Relaxed point defects in MgGeAl2P4 (I-42m)

Each is one defect in a periodic cell, named by the atoms that it adds and removes. Nearby atoms may have rearranged, and its site needn't be the most stable one. Unless it was free, the lattice is the bulk crystal's, which may come from another functional.

One interstitial P atom (Al12Ge6Mg6P25, charge +2, atomic moments summing to 0.5 μB), relaxed in r2SCAN:
49
Lattice="2.8007 -8.4022 -5.4172 2.8007 8.4022 -5.4172 8.4022 -2.8007 5.4172" pbc="T T T"
Al 5.551 -2.769 -8.1
Al 8.387 0.07 -8.037
Al 5.564 2.786 -8.046
P 4.182 -4.206 -6.797
P 6.879 -1.302 -6.785
P 4.232 1.298 -6.762
Mg 8.351 -2.776 -5.392
Ge 5.56 -0.005 -5.381
Mg 2.832 2.868 -5.4
Ge 5.444 -5.542 -5.346
Mg 2.761 -2.784 -5.304
Mg 13.931 -2.844 -5.307
Ge 11.214 0.01 -5.345
Mg 8.365 2.807 -5.263
P 4.309 4.444 -4.053
P 4.221 -6.932 -3.955
P 12.393 -4.366 -3.994
P 6.912 -4.326 -4.045
P 9.905 -1.358 -4.026
P 4.293 -1.299 -3.877
P 6.852 1.273 -3.882
Al 2.634 0.021 -2.758
Al 5.587 2.976 -2.772
Al 5.635 -2.926 -2.696
Al 11.156 -2.837 -2.659
Al 8.497 -0.063 -2.705
Al 11.187 2.802 -2.655
Al 8.303 -5.621 -2.613
Mg 5.537 0.035 -1.756
P 3.812 1.797 -1.638
P 7.209 -1.643 -1.492
P 1.44 -1.426 -1.358
P 9.69 1.479 -1.372
P 7.042 4.177 -1.39
P 9.744 -9.707 -1.302
P 9.711 -4.167 -1.338
P 4.136 -4.143 -1.335
P 7.032 -7.07 -1.243
Ge 2.861 -2.694 -0.052
Ge 8.408 -2.849 0.043
Ge 8.299 2.761 -0.04
P 4.945 0.623 0.766
P 9.69 -1.424 1.344
P 6.945 1.4 1.447
P 9.712 -7.085 1.491
P 7.085 -4.105 1.467
P 4.202 -1.377 1.466
Al 5.685 -2.77 2.786
Al 8.377 -0.052 2.754

One interstitial P atom (Al12Ge6Mg6P25, charge -2, atomic moments summing to 0.4 μB), loosely relaxed in r2SCAN:
49
Lattice="2.8007 -8.4022 -5.4172 2.8007 8.4022 -5.4172 8.4022 -2.8007 5.4172" pbc="T T T"
Al 5.602 -2.842 -8.166
Al 8.415 -0.04 -8.137
P 4.337 -4.326 -6.838
P 6.938 -1.366 -6.833
P 4.257 1.303 -6.836
Ge 5.606 -5.645 -5.423
Mg 8.428 -2.862 -5.424
Ge 5.612 -0.02 -5.447
Ge 11.187 -0.007 -5.43
Mg 8.349 2.821 -5.287
P 12.533 -4.325 -4.051
P 4.276 -1.356 -4.079
P 4.276 -6.979 -4.039
P 6.812 -4.207 -4.036
P 9.884 -1.347 -4.035
P 6.883 1.292 -3.992
P 4.295 4.249 -4.034
P 9.563 -6.61 -3.633
Al 11.194 -2.848 -2.754
Al 2.81 -5.63 -2.735
Al 5.567 -2.771 -2.716
Al 2.96 -0.024 -2.683
Al 8.472 0.038 -2.705
Al 5.601 2.794 -2.68
Al 8.406 5.555 -2.708
Al 8.078 -5.404 -2.499
P 9.922 1.612 -1.714
P 9.695 -9.734 -1.409
P 4.138 -4.151 -1.399
P 9.665 -4.069 -1.395
P 1.559 -1.478 -1.442
P 7.083 -1.45 -1.434
P 7.117 4.066 -1.387
P 6.93 -7.089 -1.278
P 4.235 1.439 -1.305
Mg 11.23 -5.59 -0.168
Mg 11.17 0.059 -0.076
Ge 2.824 -2.818 -0.011
Ge 8.453 -2.72 0.014
Ge 8.436 2.628 0.021
Mg 5.848 0.084 0.181
P 8.7 0.343 0.599
P 9.854 -7.103 1.249
P 7.129 -4.068 1.352
P 4.185 -1.484 1.372
P 9.819 -1.582 1.517
Al 8.584 -5.541 2.486
Al 8.222 0.194 2.793
Mg 8.4 -2.851 5.346

One interstitial Al atom (Al13Ge6Mg6P24, charge +3), relaxed in r2SCAN:
49
Lattice="2.8007 -8.4022 -5.4172 2.8007 8.4022 -5.4172 8.4022 -2.8007 5.4172" pbc="T T T"
Al 5.615 -2.818 -8.154
Al 8.263 -0.032 -8.135
Al 5.607 2.77 -8.122
P 4.323 -4.26 -6.782
P 6.899 -1.358 -6.804
P 4.299 1.3 -6.827
Ge 5.634 -5.617 -5.431
Mg 2.836 -2.803 -5.391
Mg 8.394 -2.82 -5.432
Ge 5.601 -0.011 -5.43
Mg 2.851 2.798 -5.438
Mg 8.365 2.832 -5.417
Mg 2.827 8.315 -5.392
Ge 11.206 -0.024 -5.265
P 4.267 -6.921 -4.065
P 6.952 1.294 -4.062
P 6.932 -4.299 -4.033
P 12.487 -4.328 -4.028
P 9.863 -1.377 -4.003
P 4.305 -1.314 -4.023
P 4.331 4.311 -4.048
Al 8.412 -8.423 -2.879
Al 5.621 -2.8 -2.755
Al 2.815 -0.006 -2.752
Al 5.618 2.769 -2.781
Al 8.439 -5.467 -2.686
Al 11.218 -2.816 -2.693
Al 8.406 -0.015 -2.733
Al 11.207 2.779 -2.71
Al 8.394 5.435 -2.718
P 4.158 -4.126 -1.451
P 4.103 1.507 -1.463
P 9.699 -9.711 -1.41
P 7.124 -7.134 -1.414
P 1.487 -1.468 -1.439
P 7.126 -1.531 -1.444
P 9.741 1.436 -1.415
P 7.04 4.064 -1.394
P 9.772 -4.112 -1.342
Mg 5.614 -0.007 -0.284
Ge 2.778 -2.849 -0.124
Ge 8.448 2.792 -0.089
Ge 8.421 -2.79 -0.002
P 9.758 -7.079 1.42
P 7.115 -4.152 1.365
P 4.141 -1.492 1.424
P 9.755 -1.479 1.366
P 7.086 1.457 1.45
Al 8.566 -0.001 2.726

One interstitial Al atom (Al13Ge6Mg6P24, charge +2, atomic moments summing to 0.4 μB), relaxed in r2SCAN:
49
Lattice="2.8007 -8.4022 -5.4172 2.8007 8.4022 -5.4172 8.4022 -2.8007 5.4172" pbc="T T T"
Al 5.615 -2.819 -8.157
Al 8.289 -0.019 -8.136
Al 5.61 2.769 -8.123
P 4.313 -4.274 -6.81
P 6.909 -1.354 -6.812
P 4.298 1.296 -6.826
Mg 2.836 2.799 -5.453
Ge 5.622 -5.617 -5.441
Mg 2.833 -2.81 -5.422
Mg 8.411 -2.816 -5.445
Ge 5.601 -0.018 -5.426
Mg 8.353 2.829 -5.38
Mg 2.843 8.316 -5.376
Ge 11.21 -0.029 -5.264
P 4.277 -6.919 -4.053
P 6.929 -4.288 -4.054
P 4.308 4.294 -4.055
P 12.51 -4.314 -4.028
P 9.861 -1.376 -3.987
P 4.295 -1.33 -4.027
P 6.934 1.289 -4.036
Al 8.412 -8.416 -2.803
Al 2.813 -0.012 -2.751
Al 5.61 2.788 -2.768
Al 8.412 -5.5 -2.707
Al 5.612 -2.815 -2.75
Al 11.221 -2.826 -2.698
Al 8.408 -0.011 -2.72
Al 8.416 5.471 -2.734
P 4.106 1.505 -1.465
P 9.74 -9.745 -1.384
P 7.082 -7.101 -1.375
P 4.148 -4.136 -1.433
P 9.755 -4.128 -1.371
P 1.491 -1.476 -1.433
P 7.112 -1.526 -1.446
P 9.751 1.456 -1.434
P 7.065 4.093 -1.421
Mg 5.615 0.002 -0.247
Ge 2.785 -2.842 -0.093
Ge 8.449 2.802 -0.082
Ge 8.418 -2.799 -0.017
P 9.776 -7.076 1.411
P 7.12 -4.149 1.363
P 9.757 -1.49 1.356
P 4.176 -1.448 1.398
P 7.051 1.428 1.425
Al 8.422 -5.621 2.694
Al 8.535 -0.017 2.701

One interstitial Ge atom (Al12Ge7Mg6P24, charge +4), relaxed in r2SCAN:
49
Lattice="2.8007 -8.4022 -5.4172 2.8007 8.4022 -5.4172 8.4022 -2.8007 5.4172" pbc="T T T"
Al 5.603 -2.799 -8.143
Al 8.181 -0.026 -8.114
Al 5.58 2.777 -8.134
P 6.859 -1.35 -6.771
P 4.288 1.323 -6.818
P 4.341 -4.217 -6.727
Ge 5.641 -5.587 -5.396
Mg 8.378 -2.807 -5.424
Ge 5.574 0.012 -5.414
Mg 2.852 2.824 -5.426
Mg 2.814 8.29 -5.379
Mg 2.836 -2.775 -5.344
Ge 11.179 -0.02 -5.24
P 4.239 -6.907 -4.081
P 6.958 1.307 -4.072
P 6.934 -4.276 -3.999
P 12.444 -4.333 -4.012
P 9.842 -1.376 -3.99
P 4.301 -1.279 -3.986
P 4.347 4.35 -4.032
Ge 8.396 -8.407 -2.985
Al 5.619 2.77 -2.787
Al 5.619 -2.769 -2.739
Al 11.202 -2.789 -2.67
Al 2.807 0.024 -2.731
Al 8.394 -0.005 -2.727
Al 11.188 2.786 -2.724
Al 8.36 5.391 -2.704
Al 8.449 -5.384 -2.629
P 7.139 -7.164 -1.454
P 4.138 -4.112 -1.484
P 1.456 -1.449 -1.46
P 9.642 -9.663 -1.443
P 7.125 -1.512 -1.41
P 9.741 1.439 -1.421
P 4.094 1.537 -1.437
P 7.009 4.056 -1.374
P 9.784 -4.064 -1.281
Mg 5.599 0.01 -0.307
Ge 2.738 -2.855 -0.186
Ge 8.452 2.8 -0.121
Mg 5.526 -5.519 -0.002
Ge 8.424 -2.748 0.04
P 9.736 -7.069 1.416
P 7.102 -4.135 1.36
P 9.755 -1.436 1.4
P 4.05 -1.545 1.494
P 7.154 1.553 1.567
Al 8.612 0.033 2.792

One interstitial Ge atom (Al12Ge7Mg6P24, charge +2), relaxed in r2SCAN:
49
Lattice="2.8007 -8.4022 -5.4172 2.8007 8.4022 -5.4172 8.4022 -2.8007 5.4172" pbc="T T T"
Al 5.618 -2.755 -8.127
Al 5.576 2.792 -8.098
P 6.939 -1.304 -6.812
P 4.272 1.309 -6.784
P 4.284 -4.164 -6.745
Ge 5.548 -5.532 -5.37
Mg 8.365 -2.78 -5.379
Mg 13.994 -2.812 -5.41
Ge 5.613 0.005 -5.409
Ge 11.158 0.016 -5.364
Mg 2.837 2.828 -5.398
Mg 8.369 2.808 -5.382
Mg 2.791 -2.781 -5.308
P 4.254 -6.909 -4.017
P 6.927 -4.279 -3.986
P 12.506 -4.301 -4.029
P 4.303 -1.291 -3.976
P 9.863 -1.338 -3.984
P 6.912 1.316 -3.98
P 4.311 4.359 -4.026
Al 5.581 2.839 -2.76
Al 5.598 -8.35 -2.69
Al 8.357 -5.648 -2.691
Al 5.577 -2.825 -2.694
Al 11.227 -2.802 -2.71
Al 2.758 -0.001 -2.737
Al 8.42 0.022 -2.692
Al 11.213 2.798 -2.673
Al 8.303 5.484 -2.568
P 3.932 1.665 -1.545
P 9.671 -9.71 -1.362
P 9.795 -4.214 -1.447
P 4.117 -4.127 -1.385
P 1.481 -1.451 -1.396
P 7.116 -1.519 -1.371
P 9.736 1.477 -1.379
P 7.053 -7.068 -1.345
P 6.994 4.051 -1.307
Mg 5.425 0.236 -0.378
Ge 8.508 -2.932 -0.061
Ge 2.818 -2.774 -0.04
Ge 8.413 2.757 0.006
Ge 6.783 -1.223 1.268
P 9.703 -7.088 1.431
P 7.072 -4.119 1.427
P 9.709 -1.475 1.372
P 4.168 -1.439 1.394
P 7.05 1.408 1.393
Al 8.501 0.056 2.846

One interstitial Ge atom (Al12Ge7Mg6P24, charge +3, atomic moments summing to 0.5 μB), relaxed in r2SCAN:
49
Lattice="2.8007 -8.4022 -5.4172 2.8007 8.4022 -5.4172 8.4022 -2.8007 5.4172" pbc="T T T"
Al 5.601 -2.8 -8.143
Al 8.236 -0.015 -8.128
Al 5.592 2.779 -8.115
P 4.318 -4.238 -6.765
P 6.881 -1.339 -6.791
P 4.289 1.314 -6.813
Ge 5.627 -5.588 -5.413
Mg 2.824 -2.789 -5.378
Mg 8.39 -2.794 -5.427
Ge 5.582 0.001 -5.411
Mg 2.828 2.809 -5.438
Mg 8.327 2.862 -5.381
Mg 2.838 8.323 -5.367
Ge 11.193 -0.01 -5.239
P 4.259 -6.897 -4.056
P 6.924 -4.264 -4.022
P 12.483 -4.297 -4.014
P 9.845 -1.359 -3.979
P 4.287 -1.303 -4.003
P 6.932 1.304 -4.041
P 4.298 4.31 -4.035
Ge 8.398 -8.4 -2.904
Al 5.599 2.783 -2.766
Al 8.429 -5.43 -2.676
Al 5.604 -2.784 -2.733
Al 11.206 -2.794 -2.679
Al 2.806 0.009 -2.732
Al 8.39 0.002 -2.713
Al 11.197 2.792 -2.714
Al 8.382 5.443 -2.723
P 9.697 -9.704 -1.388
P 7.096 -7.108 -1.387
P 4.133 -4.116 -1.442
P 1.466 -1.458 -1.438
P 7.111 -1.511 -1.42
P 4.092 1.525 -1.438
P 9.733 1.459 -1.415
P 7.029 4.088 -1.394
P 9.766 -4.09 -1.326
Mg 5.607 0.017 -0.257
Ge 2.734 -2.858 -0.126
Ge 8.46 2.837 -0.098
Ge 8.416 -2.771 0.012
P 9.754 -7.062 1.432
P 7.107 -4.135 1.365
P 4.092 -1.508 1.412
P 9.75 -1.465 1.383
P 7.12 1.519 1.457
Al 8.572 0.02 2.738

One interstitial Ge atom (Al12Ge7Mg6P24, charge +1, atomic moments summing to 0.4 μB), loosely relaxed in r2SCAN:
49
Lattice="2.8007 -8.4022 -5.4172 2.8007 8.4022 -5.4172 8.4022 -2.8007 5.4172" pbc="T T T"
Al 5.621 -2.75 -8.13
Al 5.594 2.777 -8.107
P 6.949 -1.304 -6.807
P 4.277 1.311 -6.785
P 4.28 -4.16 -6.75
Ge 5.556 -5.526 -5.375
Mg 8.374 -2.774 -5.369
Ge 5.614 0.003 -5.409
Ge 11.168 -0.002 -5.368
Mg 2.808 2.814 -5.41
Mg 8.383 2.788 -5.387
Mg 2.777 -2.767 -5.334
P 4.278 -6.921 -4.021
P 6.942 -4.286 -3.978
P 12.553 -4.248 -4.029
P 4.308 -1.307 -3.985
P 9.86 -1.33 -3.963
P 6.911 1.317 -3.979
P 4.28 4.335 -4.04
Al 5.578 2.847 -2.765
Al 5.619 -8.366 -2.701
Al 8.388 -5.659 -2.691
Al 5.591 -2.822 -2.684
Al 11.226 -2.808 -2.701
Al 2.77 -0.012 -2.749
Al 8.401 0.02 -2.664
Al 11.221 2.763 -2.692
Al 8.334 5.436 -2.602
P 3.931 1.67 -1.56
P 9.678 -9.729 -1.372
P 7.065 -7.079 -1.355
P 9.767 -4.181 -1.431
P 4.126 -4.142 -1.386
P 1.491 -1.475 -1.423
P 9.724 1.493 -1.376
P 7.072 -1.489 -1.333
P 6.988 4.077 -1.326
Mg 5.375 0.257 -0.318
Ge 8.452 -2.896 -0.023
Ge 2.804 -2.798 -0.043
Mg 0.025 -0.009 -0.023
Ge 8.423 2.814 0.017
P 9.732 -7.107 1.416
P 7.082 -4.17 1.434
P 9.716 -1.481 1.392
P 4.16 -1.44 1.369
Ge 6.671 -1.136 1.37
P 7.057 1.414 1.372
Al 8.512 0.057 2.816

P in place of one Mg atom (Al12Ge6Mg5P25, charge +3), relaxed in r2SCAN:
48
Lattice="2.8007 -8.4022 -5.4172 2.8007 8.4022 -5.4172 8.4022 -2.8007 5.4172" pbc="T T T"
P 5.601 0.005 -10.819
Al 5.678 -2.777 -8.106
Al 8.398 -0.107 -8.093
Al 5.498 2.802 -8.11
P 4.263 -4.237 -6.844
P 4.265 1.32 -6.787
P 6.909 -1.331 -6.737
Ge 5.579 -5.608 -5.517
Ge 5.564 0.008 -5.379
Mg 2.811 2.829 -5.419
Mg 8.327 -2.886 -5.348
Ge 11.181 -0.033 -5.332
Ge 5.609 5.608 -5.321
P 4.148 -7.043 -4.137
P 12.661 -4.154 -4.143
P 9.836 -1.352 -4.015
P 4.225 -1.323 -3.998
P 6.927 1.332 -4.047
P 4.282 4.284 -3.993
P 6.791 -4.396 -3.948
Al 8.42 -5.619 -2.72
Al 5.557 -2.778 -2.699
Al 11.206 -2.731 -2.708
Al 8.369 0.003 -2.725
Al 2.794 0.076 -2.72
Al 5.626 2.791 -2.72
Al 11.127 2.82 -2.736
Al 8.426 5.511 -2.716
P 9.749 -4.13 -1.452
P 7.143 -7.161 -1.444
P 4.042 -4.075 -1.424
P 7.074 -1.486 -1.416
P 4.142 1.475 -1.398
P 9.741 1.465 -1.428
P 7.063 4.13 -1.378
P 9.873 -9.846 -1.277
P 1.349 -1.338 -1.263
Mg 5.598 -5.617 -0.069
Ge 8.427 -2.794 -0.057
Ge 8.441 2.802 -0.095
Mg 11.183 -5.589 -0.013
Mg 5.665 0.036 -0.002
P 7.088 -4.125 1.321
P 9.713 -7.053 1.402
P 4.19 -1.461 1.421
P 9.735 -1.478 1.35
P 7.169 1.537 1.413
Al 8.495 -0.001 2.67

P in place of one Mg atom (Al12Ge6Mg5P25, charge +1), loosely relaxed in r2SCAN:
48
Lattice="2.8007 -8.4022 -5.4172 2.8007 8.4022 -5.4172 8.4022 -2.8007 5.4172" pbc="T T T"
Al 5.697 -2.76 -8.18
Al 8.355 -0.064 -8.193
Al 5.504 2.754 -8.178
P 4.28 -4.232 -6.901
P 6.92 -1.308 -6.791
P 4.246 1.329 -6.778
Ge 5.542 -5.633 -5.54
Mg 8.373 -2.827 -5.411
Ge 5.571 -0.006 -5.395
Ge 11.059 0.129 -5.416
Mg 2.79 2.794 -5.337
Mg 8.412 2.801 -5.336
P 4.087 -7.081 -4.206
P 6.836 -4.348 -4.08
P 12.688 -4.112 -4.148
P 4.241 -1.354 -4.013
P 9.829 -1.285 -4.028
P 6.91 1.296 -3.994
P 4.346 4.26 -4.007
Al 11.213 -2.715 -2.755
Al 8.369 -5.578 -2.748
Al 5.59 -2.839 -2.729
Al 2.791 -0.039 -2.661
Al 8.37 -0.018 -2.67
Al 5.622 2.781 -2.684
Al 11.238 2.824 -2.626
P 6.962 -7.01 -1.481
P 4.181 -4.259 -1.461
P 9.731 -4.105 -1.467
P 7.058 -1.519 -1.383
P 4.135 1.449 -1.396
P 9.747 1.459 -1.375
P 7.098 4.133 -1.384
P 9.684 -9.62 -1.207
P 1.559 -1.533 -1.187
Mg 11.182 -5.598 -0.051
Ge 2.951 -2.925 0.012
Ge 8.417 -2.812 0.004
Mg 5.647 0.019 0.021
Ge 8.46 2.835 -0.045
P 9.685 -7.027 1.391
P 4.193 -1.505 1.419
P 7.137 1.55 1.411
P 7.118 -4.11 1.463
P 9.705 -1.507 1.455
Al 8.381 0.002 2.731
Al 5.657 -2.768 2.787
P 8.393 -2.813 5.242

P in place of one Mg atom (Al12Ge6Mg5P25, charge +2, atomic moments summing to 0.5 μB), relaxed in r2SCAN:
48
Lattice="2.8007 -8.4022 -5.4172 2.8007 8.4022 -5.4172 8.4022 -2.8007 5.4172" pbc="T T T"
Al 5.686 -2.771 -8.136
Al 8.377 -0.084 -8.136
Al 5.503 2.777 -8.14
P 4.272 -4.238 -6.868
P 6.913 -1.318 -6.761
P 4.255 1.324 -6.779
Ge 5.563 -5.623 -5.523
Mg 8.353 -2.855 -5.381
Ge 5.568 0.003 -5.382
Ge 11.119 0.047 -5.375
Mg 2.796 2.809 -5.378
Mg 8.402 2.792 -5.416
Ge 5.676 5.54 -5.362
P 4.124 -7.061 -4.158
P 12.678 -4.134 -4.137
P 6.819 -4.367 -4.018
P 4.235 -1.339 -4.005
P 9.836 -1.321 -4.02
P 6.919 1.316 -4.016
P 4.308 4.271 -3.999
Al 8.394 -5.598 -2.735
Al 5.574 -2.81 -2.714
Al 11.21 -2.726 -2.726
Al 2.795 0.019 -2.694
Al 8.373 -0.006 -2.697
Al 5.622 2.787 -2.701
Al 11.182 2.818 -2.685
Al 8.434 5.573 -2.683
P 7.052 -7.083 -1.46
P 9.739 -4.118 -1.457
P 4.11 -4.168 -1.441
P 7.067 -1.502 -1.402
P 4.138 1.461 -1.398
P 9.744 1.463 -1.401
P 7.081 4.133 -1.383
P 9.749 -9.711 -1.266
P 1.476 -1.46 -1.242
Ge 8.454 2.824 -0.069
Mg 11.185 -5.594 -0.031
Ge 8.42 -2.802 -0.027
Mg 5.658 0.029 0.008
P 9.701 -7.044 1.394
P 7.102 -4.119 1.391
P 4.185 -1.479 1.413
P 9.717 -1.494 1.406
P 7.155 1.546 1.41
Al 8.436 0.003 2.699
P 8.405 -2.801 5.343

Mg in place of one P atom (Al12Ge6Mg7P23, charge +1), relaxed in r2SCAN:
48
Lattice="2.8007 -8.4022 -5.4172 2.8007 8.4022 -5.4172 8.4022 -2.8007 5.4172" pbc="T T T"
Al 5.596 -2.751 -8.213
Al 8.465 -0.317 -7.9
Al 5.289 2.828 -7.887
P 4.248 -4.222 -7.019
P 6.87 -1.45 -6.687
P 4.152 1.236 -6.664
Ge 5.345 -5.823 -5.754
Ge 5.591 -0.037 -5.351
Mg 8.396 -2.902 -5.317
Ge 11.219 -0.017 -5.348
Mg 2.757 2.845 -5.304
Mg 8.426 2.787 -5.331
Mg 3.159 -8.011 -5.19
P 6.762 -4.454 -4.122
P 12.638 -4.113 -4.089
P 4.234 -1.391 -4.056
P 9.873 -1.336 -3.975
P 6.95 1.289 -4.009
P 4.339 4.338 -4.033
Mg 5.139 -6.077 -3.11
Al 8.37 -5.651 -2.786
Al 5.581 -2.846 -2.774
Al 2.812 -0.01 -2.772
Al 5.67 2.847 -2.758
Al 11.184 -2.857 -2.704
Al 8.41 -0.005 -2.668
P 4.17 1.502 -1.585
P 7.058 -7.132 -1.4
P 4.104 -4.17 -1.398
P 9.661 -4.186 -1.44
P 7.048 -1.531 -1.433
P 9.749 1.505 -1.374
P 7.109 4.175 -1.4
P 9.821 -9.666 -1.312
P 1.514 -1.364 -1.3
Mg 11.205 -5.658 -0.094
Mg 5.596 0.068 -0.117
Ge 8.387 -2.824 -0.033
Ge 2.842 -2.739 0.022
Ge 8.476 2.899 -0.016
P 7.083 1.537 1.289
P 9.729 -7.039 1.432
P 7.097 -4.11 1.423
P 9.667 -1.502 1.384
P 4.214 -1.435 1.391
Al 8.342 0.045 2.622
Al 8.426 -5.521 2.795
Al 5.691 -2.756 2.777

Mg in place of one P atom (Al12Ge6Mg7P23, charge +3), loosely relaxed in r2SCAN:
48
Lattice="2.8007 -8.4022 -5.4172 2.8007 8.4022 -5.4172 8.4022 -2.8007 5.4172" pbc="T T T"
Al 5.579 -2.844 -8.188
Al 8.691 -0.483 -7.877
Al 5.098 3.083 -7.872
P 4.238 -4.32 -6.916
P 6.863 -1.36 -6.824
P 4.222 1.252 -6.825
Ge 5.434 -5.765 -5.573
Mg 2.902 -8.294 -5.392
Mg 8.387 -2.862 -5.411
Ge 11.181 -0.052 -5.388
Ge 5.604 0.012 -5.399
Ge 5.562 5.597 -5.384
Mg 8.384 2.785 -5.297
P 6.816 -4.379 -4.119
P 12.578 -4.241 -4.062
P 4.24 -1.348 -4.114
P 9.842 -1.336 -4.03
P 6.908 1.297 -3.997
P 4.286 4.248 -4.037
Mg 5.219 -5.978 -2.929
Al 8.428 -5.623 -2.829
Al 11.163 -2.854 -2.772
Al 5.583 -2.776 -2.815
Al 2.797 -0.027 -2.783
Al 8.393 -0.011 -2.698
Al 5.605 2.802 -2.706
Al 11.16 2.863 -2.68
Al 8.465 5.559 -2.68
P 7.044 -7.088 -1.468
P 4.1 -4.165 -1.465
P 9.672 -4.155 -1.476
P 7.058 -1.528 -1.459
P 4.097 1.447 -1.481
P 9.739 -9.685 -1.384
P 1.51 -1.459 -1.376
P 9.735 1.474 -1.412
P 7.088 4.123 -1.407
Mg 11.213 -5.602 -0.144
Ge 8.382 -2.829 -0.068
Mg 5.63 0.032 -0.121
Mg 11.136 -0.023 0.035
Ge 8.441 2.821 -0.038
P 9.649 -6.968 1.296
P 4.246 -1.544 1.299
P 7.092 1.482 1.3
P 7.088 -4.114 1.37
P 9.674 -1.537 1.361
Al 8.366 -0.007 2.615

Mg in place of one P atom (Al12Ge6Mg7P23, charge +5), loosely relaxed in r2SCAN:
48
Lattice="2.8007 -8.4022 -5.4172 2.8007 8.4022 -5.4172 8.4022 -2.8007 5.4172" pbc="T T T"
Al 5.606 -2.832 -8.234
Al 5.051 3.259 -7.771
Al 8.736 -0.576 -7.719
P 4.181 -4.288 -6.954
P 4.424 1.216 -6.998
P 6.887 -1.48 -6.737
Ge 5.81 -5.395 -5.935
Ge 5.652 -0.002 -5.412
Mg 8.417 -2.925 -5.302
Ge 11.191 -0.053 -5.334
Ge 5.544 5.632 -5.35
Mg 8.418 2.847 -5.197
P 4.23 -1.298 -4.134
P 4.279 4.219 -4.071
P 6.708 -4.483 -4.03
P 12.5 -4.319 -4.037
P 9.853 -1.342 -3.994
P 6.939 1.286 -4.016
Al 8.45 -5.703 -2.785
Al 11.164 -2.859 -2.764
Al 5.524 -2.704 -2.799
Al 2.739 -0.021 -2.836
Al 5.664 2.812 -2.761
Mg 5.154 -5.979 -2.678
Al 8.401 -0.009 -2.688
Al 11.141 2.874 -2.692
Al 8.41 5.594 -2.672
P 9.651 -4.153 -1.484
P 7.049 -1.519 -1.476
P 4.14 1.396 -1.536
P 9.698 -9.65 -1.4
P 7.024 -7.082 -1.391
P 4.125 -4.082 -1.392
P 1.517 -1.465 -1.402
P 9.746 1.468 -1.422
P 7.075 4.109 -1.384
Mg 11.002 5.442 -0.19
Mg 11.197 -5.555 -0.119
Ge 8.359 -2.824 -0.087
Mg 11.208 -0.076 -0.08
Mg 5.637 -0.005 -0.088
Ge 8.415 2.758 -0.043
P 9.634 -6.926 1.3
P 4.196 -1.497 1.332
P 9.701 -1.52 1.274
P 7.078 1.439 1.305
P 7.095 -4.04 1.426
Al 8.37 -0.067 2.559

Mg in place of one P atom (Al12Ge6Mg7P23, charge -1), loosely relaxed in r2SCAN:
48
Lattice="2.8007 -8.4022 -5.4172 2.8007 8.4022 -5.4172 8.4022 -2.8007 5.4172" pbc="T T T"
Al 5.61 -2.734 -8.18
Al 8.36 -0.262 -8.191
Al 5.348 2.759 -8.156
P 4.259 -4.224 -7.001
P 6.915 -1.433 -6.707
P 4.163 1.285 -6.693
Ge 5.374 -5.836 -5.754
Ge 5.595 -0.026 -5.41
Ge 11.185 0.029 -5.358
Mg 8.376 -2.89 -5.315
Mg 2.786 2.846 -5.315
Mg 3.314 -7.89 -4.949
P 6.767 -4.463 -4.101
P 12.644 -4.108 -4.066
P 4.248 -1.38 -4.073
P 9.868 -1.34 -3.969
P 6.963 1.3 -4.038
P 4.346 4.356 -4.028
Mg 5.064 -6.137 -3.209
Al 5.549 -2.874 -2.767
Al 2.811 -0.027 -2.758
Al 5.683 2.849 -2.772
Al 8.331 -5.676 -2.745
Al 11.193 -2.843 -2.676
Al 8.404 -0.002 -2.674
Al 11.214 2.913 -2.586
P 4.201 1.49 -1.595
P 7.002 -7.193 -1.458
P 4.033 -4.198 -1.462
P 9.66 -4.191 -1.424
P 7.04 -1.535 -1.432
P 7.111 4.164 -1.373
P 9.734 1.513 -1.349
P 9.862 -9.685 -1.226
P 1.512 -1.32 -1.243
Mg 5.581 0.044 -0.076
Mg 11.185 -5.694 -0.048
Mg 5.621 -5.603 0.003
Ge 8.384 -2.825 -0.012
Ge 2.9 -2.746 0.018
Ge 8.466 2.892 0.03
P 7.072 1.523 1.334
P 7.081 -4.116 1.431
P 4.293 -1.51 1.431
P 9.674 -1.491 1.396
P 9.622 -6.974 1.466
Al 8.336 0.024 2.671
Al 5.722 -2.761 2.824

Mg in place of one P atom (Al12Ge6Mg7P23, charge -3), loosely relaxed in r2SCAN:
48
Lattice="2.8007 -8.4022 -5.4172 2.8007 8.4022 -5.4172 8.4022 -2.8007 5.4172" pbc="T T T"
Al 8.318 -0.229 -8.253
Al 5.607 -2.74 -8.19
Al 5.375 2.636 -8.223
P 4.247 -4.231 -6.999
P 6.891 -1.405 -6.721
P 4.154 1.264 -6.676
Ge 5.402 -5.8 -5.706
Mg 8.433 -2.81 -5.362
Ge 5.583 -0.033 -5.386
Mg 8.404 2.763 -5.447
Mg 2.806 2.882 -5.348
Mg 3.336 -7.841 -4.812
P 6.86 -4.373 -4.164
P 12.607 -4.132 -4.058
P 4.222 -1.388 -4.027
P 9.904 -1.324 -3.96
P 6.953 1.299 -4.022
P 4.345 4.382 -4.041
Mg 5.16 -6.058 -3.155
Al 8.29 -5.688 -2.752
Al 5.543 -2.922 -2.767
Al 5.659 2.872 -2.787
Al 11.177 -2.853 -2.671
Al 2.739 -0.008 -2.747
Al 8.418 -0.011 -2.685
P 4.185 1.494 -1.597
P 6.945 -7.188 -1.468
P 4.068 -4.309 -1.482
P 9.657 -4.225 -1.424
P 7.027 -1.536 -1.45
P 9.717 1.536 -1.354
P 7.125 4.155 -1.379
P 9.98 -9.799 -1.195
P 1.367 -1.172 -1.206
Ge 2.896 -2.687 -0.069
Mg 5.543 0.009 -0.064
Ge 8.465 -8.361 0.021
Mg 11.172 -5.715 -0.009
Ge 8.369 -2.842 -0.043
Ge 8.43 2.865 0.063
P 9.683 -1.474 1.314
P 7.068 -4.143 1.383
P 7.04 1.47 1.358
P 4.306 -1.523 1.486
P 9.653 -6.965 1.559
Al 8.346 -0.038 2.679
Al 8.417 -5.433 2.844
Al 5.77 -2.772 2.822
